Relaxed structures from a DFT study of Bi on N's site at the intrinsic stacking fault on (111) in GaN (F-43m)

They can include metastable forms and reference structures, such as a clean host or a free molecule. Learned potentials proposed many of the starting structures, and made any amorphous part.

A guest at one site (BiGa96N95), relaxed in r2SCAN:
192
Lattice="9.543 -5.5097 0 0 11.0193 0 0 0 20.7713" pbc="T T T"
N 4.797 -2.768 1.949
Bi -0.001 0.002 1.935
N 6.362 0.002 1.931
N 4.745 2.742 1.949
N 0 5.541 1.949
N 3.18 5.512 1.931
N 7.894 -2.631 1.954
N 3.315 -0.009 1.954
N 7.875 2.645 1.954
N 1.648 2.879 1.954
N 6.227 5.501 1.954
N 1.667 8.155 1.954
Ga 6.383 -3.684 2.605
Ga 4.856 -0.95 2.608
Ga 7.939 -0.827 2.608
Ga 3.159 1.826 2.605
Ga 6.29 1.782 2.608
Ga 4.686 4.56 2.608
Ga 1.604 4.683 2.608
Ga 3.252 7.292 2.608
Ga 0 7.373 2.605
Ga 1.953 -1.126 2.762
Ga 0 2.258 2.762
Ga 7.589 4.383 2.762
N 6.374 -3.678 4.556
N 4.794 -0.936 4.566
N 7.957 -0.887 4.566
N 3.168 1.831 4.556
N 6.334 1.828 4.566
N 1.585 4.623 4.566
N 4.748 4.574 4.566
N 3.209 7.337 4.566
N 0 7.362 4.556
N 1.668 -0.962 4.68
N 0 1.928 4.68
N 7.874 4.548 4.68
Ga 7.953 -4.59 5.217
Ga 6.387 -1.841 5.21
Ga 1.589 0.919 5.218
Ga 4.753 0.901 5.21
Ga 7.945 0.945 5.21
Ga 3.155 3.669 5.21
Ga 4.789 6.411 5.21
Ga 1.598 6.455 5.21
Ga 0 9.186 5.217
Ga 3.247 -1.873 5.289
Ga 6.295 3.636 5.289
Ga 0 3.752 5.289
N 7.952 -4.59 7.17
N 3.209 -1.851 7.213
N 6.372 -1.838 7.158
N 1.591 0.92 7.17
N 4.764 0.912 7.158
N 7.95 0.93 7.158
N 0 3.707 7.213
N 3.171 3.671 7.158
N 6.334 3.659 7.213
N 1.593 6.44 7.158
N 4.779 6.422 7.158
N 0 9.184 7.17
Ga 4.797 -2.768 7.827
Ga 7.957 -2.753 7.816
Ga 0 0.001 7.81
Ga 3.179 -0.002 7.816
Ga 6.362 0.001 7.802
Ga 4.747 2.742 7.827
Ga 1.586 2.756 7.816
Ga 7.95 2.76 7.816
Ga 0 5.54 7.827
Ga 3.181 5.511 7.802
Ga 6.364 5.507 7.816
Ga 1.593 8.27 7.816
N 6.362 0.001 9.747
N 3.181 5.511 9.747
N 4.781 -2.759 9.764
N 7.952 -2.753 9.756
N 0 0.001 9.753
N 3.182 0.001 9.756
N 1.591 2.756 9.756
N 4.763 2.751 9.764
N 7.953 2.756 9.756
N 0 5.521 9.764
N 6.362 5.511 9.756
N 1.591 8.265 9.756
Ga 7.953 -4.59 10.394
Ga 3.184 -1.837 10.389
Ga 6.366 -1.833 10.399
Ga 1.591 0.919 10.394
Ga 4.772 0.915 10.399
Ga 7.949 0.921 10.399
Ga 0 3.677 10.389
Ga 3.178 3.677 10.399
Ga 6.36 3.673 10.389
Ga 1.595 6.431 10.399
Ga 4.771 6.425 10.399
Ga 0 9.184 10.394
N 7.952 -4.59 12.335
N 3.178 -1.834 12.33
N 6.36 -1.832 12.34
N 1.592 0.92 12.335
N 4.775 0.919 12.34
N 7.951 0.916 12.34
N 0 3.671 12.33
N 3.183 3.677 12.34
N 6.365 3.676 12.33
N 1.592 6.426 12.34
N 4.768 6.429 12.34
N 0 9.183 12.335
Ga 4.765 -2.75 12.971
Ga 7.952 -2.752 12.97
Ga 0 0.001 12.969
Ga 3.183 0.001 12.97
Ga 6.362 0.001 12.987
Ga 1.591 2.757 12.97
Ga 4.778 2.76 12.971
Ga 7.952 2.755 12.97
Ga 0 5.503 12.971
Ga 3.181 5.511 12.987
Ga 6.361 5.511 12.97
Ga 1.591 8.264 12.97
N 7.947 -2.753 14.913
N 4.755 -2.744 14.912
N 0 0.001 14.911
N 3.184 0.005 14.913
N 6.362 0.001 14.932
N 1.595 2.757 14.913
N 4.788 2.765 14.912
N 7.954 2.751 14.913
N 0 5.492 14.912
N 3.181 5.511 14.932
N 6.359 5.515 14.913
N 1.588 8.261 14.913
Ga 6.344 -3.662 15.536
Ga 1.594 -0.919 15.543
Ga 0 1.842 15.543
Ga 3.199 1.848 15.537
Ga 7.949 4.591 15.543
Ga 0 7.326 15.536
Ga 4.767 -0.913 15.572
Ga 7.951 -0.923 15.572
Ga 6.368 1.84 15.572
Ga 1.592 4.587 15.572
Ga 4.776 4.596 15.572
Ga 3.175 7.349 15.572
N 6.322 -3.649 17.469
N 1.593 -0.918 17.486
N 4.763 -0.91 17.519
N 7.95 -0.928 17.519
N 0 1.841 17.486
N 6.372 1.841 17.519
N 3.221 1.861 17.469
N 1.593 4.582 17.519
N 4.779 4.6 17.519
N 7.95 4.591 17.486
N 0 7.301 17.469
N 3.17 7.351 17.519
Ga 7.906 -4.563 18.064
Ga 1.637 0.946 18.065
Ga 0 9.131 18.064
Ga 3.175 -1.832 18.166
Ga 6.351 -1.832 18.162
Ga 4.779 0.927 18.162
Ga 7.955 0.909 18.162
Ga 0 3.667 18.166
Ga 3.191 3.678 18.162
Ga 6.368 3.678 18.166
Ga 1.588 6.419 18.162
Ga 4.763 6.437 18.162
N 7.882 -4.549 19.989
N 1.661 0.961 19.989
N -0.001 9.103 19.989
N 3.178 -1.833 20.119
N 6.355 -1.833 20.111
N 4.776 0.925 20.111
N 7.954 0.913 20.111
N 0 3.672 20.119
N 3.188 3.676 20.111
N 6.364 3.676 20.119
N 1.588 6.423 20.111
N 4.766 6.435 20.111
Ga 0 0.001 20.297
Ga 4.772 -2.754 20.767
Ga 7.951 -2.748 20.762
Ga 3.186 0 20.762
Ga 6.362 0.001 20.755
Ga 1.591 2.762 20.763
Ga 4.77 2.756 20.767
Ga 7.948 2.753 20.762
Ga 0 5.512 20.767
Ga 3.181 5.511 20.755
Ga 6.356 5.509 20.762
Ga 1.594 8.263 20.762

A guest at one site (BiGa96N95), relaxed in r2SCAN:
192
Lattice="9.543 -5.5097 0 0 11.0193 0 0 0 20.7713" pbc="T T T"
Ga 7.974 -2.766 0.007
Ga 6.447 -0.033 0.01
Ga 9.53 0.091 0.01
Ga 4.75 2.743 0.007
Ga 7.881 2.699 0.01
Ga 6.277 5.477 0.01
Ga 3.194 5.601 0.01
Ga 4.843 8.209 0.01
Ga 1.591 8.291 0.007
Ga 3.544 -0.208 0.165
Ga 1.591 3.175 0.165
Ga 9.18 5.301 0.165
N 4.8 -2.764 1.968
N 7.965 -2.761 1.958
N 6.385 -0.018 1.968
N 4.759 2.748 1.958
N 7.924 2.745 1.968
N 0.005 5.54 1.968
N 3.176 5.54 1.968
N 6.339 5.491 1.968
N 1.591 8.28 1.958
N 3.259 -0.044 2.083
N 1.591 2.846 2.083
N 9.465 5.465 2.083
Ga 1.591 -0.916 2.621
Ga 7.978 -0.924 2.613
Ga 0.001 1.837 2.621
Ga 3.18 1.837 2.621
Ga 6.344 1.818 2.613
Ga 9.536 1.863 2.613
Ga 4.746 4.586 2.613
Ga 6.381 7.328 2.613
Ga 3.188 7.373 2.613
Ga 4.838 -0.956 2.693
Ga 7.886 4.554 2.693
Ga 1.591 4.669 2.693
N 1.591 -0.918 4.574
N 4.8 -0.934 4.617
N 7.964 -0.921 4.561
N 0 1.838 4.574
N 3.181 1.838 4.574
N 6.353 1.83 4.561
N 9.541 1.849 4.561
N 1.591 4.625 4.617
N 4.76 4.588 4.561
N 7.924 4.576 4.617
N 6.371 7.339 4.561
N 3.183 7.359 4.561
Ga 6.388 -1.85 5.228
Ga 3.183 -1.831 5.219
Ga 1.591 0.919 5.213
Ga 4.769 0.915 5.219
Ga 7.953 0.919 5.199
Ga 0.005 3.674 5.219
Ga 3.176 3.674 5.219
Ga 6.337 3.659 5.228
Ga 9.541 3.679 5.219
Ga 4.772 6.429 5.199
Ga 7.955 6.425 5.219
Ga 1.591 6.458 5.228
N 7.953 0.919 7.145
N 4.772 6.429 7.145
N 7.952 -4.59 7.162
N 3.181 -1.836 7.162
N 6.372 -1.841 7.167
N 1.591 0.919 7.159
N 4.772 0.919 7.162
N 0 3.674 7.162
N 3.181 3.674 7.162
N 6.353 3.669 7.167
N 1.591 6.44 7.167
N 0 9.184 7.162
Ga 4.773 -2.756 7.797
Ga 7.958 -2.757 7.809
Ga 0 0.001 7.801
Ga 3.181 0.001 7.801
Ga 6.365 0.001 7.797
Ga 9.542 0.004 7.797
Ga 1.591 2.756 7.801
Ga 4.767 2.753 7.809
Ga 7.951 2.753 7.797
Ga 3.183 5.513 7.797
Ga 6.359 5.51 7.797
Ga 1.591 8.271 7.809
N 9.542 -5.509 9.742
N 7.951 -2.753 9.748
N 3.182 0 9.742
N 6.365 0.003 9.738
N 9.54 0.002 9.738
N 1.591 2.757 9.742
N 4.773 2.757 9.748
N 7.953 2.752 9.738
N 3.184 5.512 9.738
N 6.359 5.513 9.738
N 1.591 8.264 9.748
N 4.771 8.262 9.738
Ga 3.183 -1.838 10.379
Ga 6.356 -1.832 10.378
Ga 1.591 0.919 10.378
Ga 4.775 0.919 10.379
Ga 7.953 0.919 10.388
Ga -0.001 3.677 10.379
Ga 3.182 3.677 10.379
Ga 6.368 3.678 10.378
Ga 9.541 3.672 10.379
Ga 1.591 6.422 10.378
Ga 4.772 6.429 10.388
Ga 7.95 6.428 10.379
N 7.949 -4.587 12.32
N 6.345 -1.826 12.317
N 9.538 -1.834 12.32
N 1.591 0.919 12.318
N 4.775 0.923 12.32
N 7.953 0.919 12.334
N 3.186 3.675 12.32
N 6.379 3.684 12.317
N 1.591 6.41 12.317
N 4.772 6.429 12.334
N 0.002 9.179 12.32
N 3.18 9.179 12.32
Ga 7.934 -2.743 12.939
Ga 3.185 -0.001 12.946
Ga 1.591 2.76 12.946
Ga 4.79 2.766 12.939
Ga 9.539 5.508 12.946
Ga 1.591 8.245 12.939
Ga 4.767 -2.753 12.974
Ga 6.358 0.005 12.974
Ga 9.542 -0.004 12.974
Ga 7.958 2.757 12.974
Ga 3.182 5.506 12.974
Ga 6.366 5.514 12.974
N 7.913 -2.731 14.872
N 3.183 0 14.89
N 6.355 0.008 14.922
N 9.54 -0.009 14.922
N 1.591 2.759 14.89
N 4.812 2.779 14.872
N 7.963 2.759 14.922
N 3.184 5.501 14.922
N 6.37 5.518 14.922
N 9.541 5.509 14.889
N 1.591 8.219 14.872
N 4.762 8.268 14.922
Ga 9.497 -3.645 15.468
Ga 3.227 1.864 15.468
Ga 1.591 10.049 15.467
Ga 6.354 -3.665 15.565
Ga 4.766 -0.914 15.568
Ga 7.942 -0.914 15.565
Ga 6.37 1.845 15.565
Ga 1.591 4.586 15.568
Ga 4.782 4.596 15.565
Ga 7.958 4.596 15.568
Ga 0.002 7.337 15.565
Ga 3.179 7.337 15.565
N 9.472 -3.631 17.392
N 3.252 1.878 17.392
N 1.591 10.02 17.392
N 6.357 -3.667 17.513
N 4.769 -0.916 17.521
N 7.946 -0.916 17.513
N 6.367 1.843 17.513
N 1.591 4.59 17.521
N 4.778 4.594 17.513
N 7.955 4.594 17.521
N 0.002 7.34 17.513
N 3.179 7.34 17.513
Ga 1.591 0.919 17.7
Ga 3.186 -1.839 18.165
Ga 6.363 -1.836 18.17
Ga 4.777 0.917 18.165
Ga 7.953 0.919 18.157
Ga -0.001 3.68 18.165
Ga 3.182 3.68 18.165
Ga 6.361 3.674 18.17
Ga 9.539 3.671 18.165
Ga 1.591 6.43 18.17
Ga 4.772 6.429 18.157
Ga 7.947 6.427 18.165
N 6.388 -1.851 20.123
N 9.486 -1.713 20.128
Bi 1.59 0.919 20.11
N 4.907 0.908 20.128
N 7.953 0.919 20.105
N 9.466 3.563 20.128
N 6.336 3.659 20.123
N 3.239 3.796 20.128
N 4.772 6.429 20.105
N 7.818 6.418 20.128
N 1.591 6.459 20.123
N 3.258 9.073 20.128
